Relaxed structures: Fm-3m LiF(100) on P-3m1 MgBe2N2(10-11)

4 cells of LiF(100) on 2 of MgBe2N2(10-11), with [011] along [1-210]; the film is strained by +4.7% and +0.9% in the plane and −1.5% along its normal. The learned potential PET-MAD placed the film on the substrate, for up to three pairs of terminations. DFT then relaxed up to 6 Å on each side of the interface, with the rest of the substrate held and the rest of the film rigid, and the same atoms of each slab alone.

The interface (28 Be, 36 F, 36 Li, 14 Mg and 28 N atoms), relaxed in r2SCAN+rVV10:
142
Lattice="2.9372 0 0 0 11.3149 0 0 0 46.08" pbc="T T F"
Be 2.936 2.039 7.044
Be 1.467 7.697 7.044
N 1.468 2.82 7.336
N 2.936 8.478 7.336
Mg 0 4.514 7.415
Mg 1.469 10.172 7.415
N 2.936 0.463 7.646
N 1.468 6.12 7.646
Be 1.467 1.196 8.192
Be 2.936 6.854 8.192
Be 1.469 3.163 9.085
Be 0 8.821 9.085
N 2.937 3.962 9.623
N 1.468 9.619 9.623
Mg 1.469 5.593 9.759
Mg 0 11.251 9.759
N 1.469 1.577 9.908
N 0 7.235 9.908
Be 2.937 2.381 10.429
Be 1.468 8.039 10.429
Be 0 4.302 11.349
Be 1.469 9.959 11.349
N 1.469 5.111 11.89
N 0 10.769 11.89
Mg 1.469 1.083 12.02
Mg 0 6.74 12.02
N 0 2.712 12.149
N 1.469 8.369 12.149
Be 1.469 3.521 12.691
Be 0 9.178 12.691
Be 1.469 5.446 13.621
Be 0 11.103 13.621
N 1.469 0.598 14.162
N 0 6.255 14.162
Mg 0 2.226 14.292
Mg 1.469 7.884 14.292
N 1.469 3.855 14.421
N 0 9.513 14.421
Be 0 4.665 14.963
Be 1.469 10.322 14.963
Be 1.469 0.932 15.893
Be 0 6.589 15.893
N 0 1.741 16.435
N 1.469 7.399 16.435
Mg 1.469 3.37 16.564
Mg 0 9.027 16.564
N 0 4.999 16.693
N 1.469 10.656 16.693
Be 0 0.151 17.235
Be 1.469 5.808 17.235
Be 0.019 2.073 18.161
Be 1.449 7.731 18.161
N 1.486 2.881 18.701
N 2.92 8.539 18.701
Mg 0.003 4.515 18.834
Mg 1.465 10.173 18.834
N 0.023 0.489 18.968
N 1.445 6.146 18.968
Be 1.506 1.297 19.503
Be 2.9 6.955 19.503
Be 1.511 3.245 20.422
Be 2.894 8.902 20.422
N 0.008 4.014 20.991
N 1.46 9.672 20.99
Mg 1.405 5.632 21.13
Mg 0.063 11.289 21.13
N 1.542 1.631 21.239
N 2.863 7.289 21.238
Be 0.078 2.433 21.646
Be 1.39 8.092 21.646
Li 2.673 4.305 23.183
Li 1.734 9.962 23.191
Li 1.677 1.31 23.346
F 1.213 5.512 23.302
Li 2.727 6.968 23.345
F 0.257 11.17 23.304
F 0.223 2.565 23.39
F 1.245 8.222 23.39
F 1.924 1.274 25.34
Li 0.527 2.657 25.35
F 2.331 4.166 25.347
F 2.481 6.931 25.339
F 2.071 9.824 25.346
Li 0.958 5.503 25.363
Li 0.942 8.312 25.35
Li 0.503 11.163 25.363
Li 2.089 1.281 27.321
F 0.684 2.703 27.31
Li 2.233 4.121 27.314
F 0.833 5.539 27.324
Li 2.31 6.938 27.32
F 0.783 8.36 27.309
Li 2.166 9.779 27.314
F 0.633 11.197 27.324
F 2.201 1.295 29.276
Li 0.732 2.709 29.276
F 2.201 4.124 29.276
Li 0.732 5.538 29.276
F 2.201 6.953 29.276
Li 0.732 8.367 29.276
F 2.201 9.781 29.276
Li 0.732 11.196 29.276
Li 2.201 1.295 31.229
F 0.732 2.709 31.229
Li 2.201 4.124 31.229
F 0.732 5.538 31.229
Li 2.201 6.953 31.229
F 0.732 8.367 31.229
Li 2.201 9.781 31.229
F 0.732 11.196 31.229
F 2.201 1.295 33.182
Li 0.732 2.709 33.182
F 2.201 4.124 33.182
Li 0.732 5.538 33.182
F 2.201 6.953 33.182
Li 0.732 8.367 33.182
F 2.201 9.781 33.182
Li 0.732 11.196 33.182
Li 2.201 1.295 35.134
F 0.732 2.709 35.134
Li 2.201 4.124 35.134
F 0.732 5.538 35.134
Li 2.201 6.953 35.134
F 0.732 8.367 35.134
Li 2.201 9.781 35.134
F 0.732 11.196 35.134
F 2.202 1.294 37.09
Li 0.738 2.712 37.103
F 2.202 4.123 37.09
Li 0.738 5.541 37.103
F 2.202 6.951 37.09
Li 0.738 8.37 37.103
F 2.202 9.78 37.09
Li 0.738 11.198 37.103
Li 2.201 1.294 39.007
Li 2.201 4.122 39.007
Li 2.201 6.951 39.007
Li 2.201 9.78 39.007
F 0.737 2.709 39.086
F 0.737 5.537 39.086
F 0.737 8.366 39.086
F 0.737 11.195 39.086

The strained slab of Fm-3m LiF(100) alone (36 F and 36 Li atoms), relaxed in r2SCAN+rVV10:
72
Lattice="2.9372 0 0 0 11.3149 0 0 0 28.8" pbc="T T F"
Li 2.202 1.287 6.617
F 0.739 2.7 6.558
Li 2.198 4.117 6.618
F 0.739 5.529 6.558
Li 2.202 6.945 6.617
F 0.738 8.358 6.558
Li 2.204 9.774 6.618
F 0.736 11.187 6.558
F 2.205 1.286 8.539
Li 0.735 2.7 8.526
F 2.207 4.116 8.539
Li 0.732 5.53 8.526
F 2.207 6.944 8.539
Li 0.733 8.358 8.526
F 2.206 9.773 8.539
Li 0.735 11.187 8.526
Li 2.202 1.286 10.493
F 0.737 2.702 10.492
Li 2.201 4.116 10.493
F 0.738 5.531 10.492
Li 2.2 6.944 10.493
F 0.737 8.359 10.492
Li 2.201 9.773 10.493
F 0.736 11.188 10.492
F 2.204 1.288 12.449
Li 0.735 2.703 12.449
F 2.204 4.117 12.449
Li 0.735 5.531 12.449
F 2.204 6.946 12.449
Li 0.735 8.36 12.449
F 2.204 9.774 12.449
Li 0.735 11.189 12.449
Li 2.204 1.288 14.402
F 0.735 2.703 14.402
Li 2.204 4.117 14.402
F 0.735 5.531 14.402
Li 2.204 6.946 14.402
F 0.735 8.36 14.402
Li 2.204 9.774 14.402
F 0.735 11.189 14.402
F 2.204 1.288 16.354
Li 0.735 2.703 16.354
F 2.204 4.117 16.354
Li 0.735 5.531 16.354
F 2.204 6.946 16.354
Li 0.735 8.36 16.354
F 2.204 9.774 16.354
Li 0.735 11.189 16.354
Li 2.204 1.288 18.307
F 0.735 2.703 18.307
Li 2.204 4.117 18.307
F 0.735 5.531 18.307
Li 2.204 6.946 18.307
F 0.735 8.36 18.307
Li 2.204 9.774 18.307
F 0.735 11.189 18.307
F 2.205 1.287 20.263
Li 0.741 2.705 20.275
F 2.205 4.116 20.263
Li 0.741 5.534 20.275
F 2.205 6.945 20.263
Li 0.741 8.363 20.275
F 2.205 9.773 20.263
Li 0.741 11.192 20.275
Li 2.204 1.287 22.18
Li 2.204 4.115 22.18
Li 2.204 6.944 22.18
Li 2.204 9.773 22.18
F 0.74 2.702 22.259
F 0.74 5.531 22.259
F 0.74 8.359 22.259
F 0.74 11.188 22.259
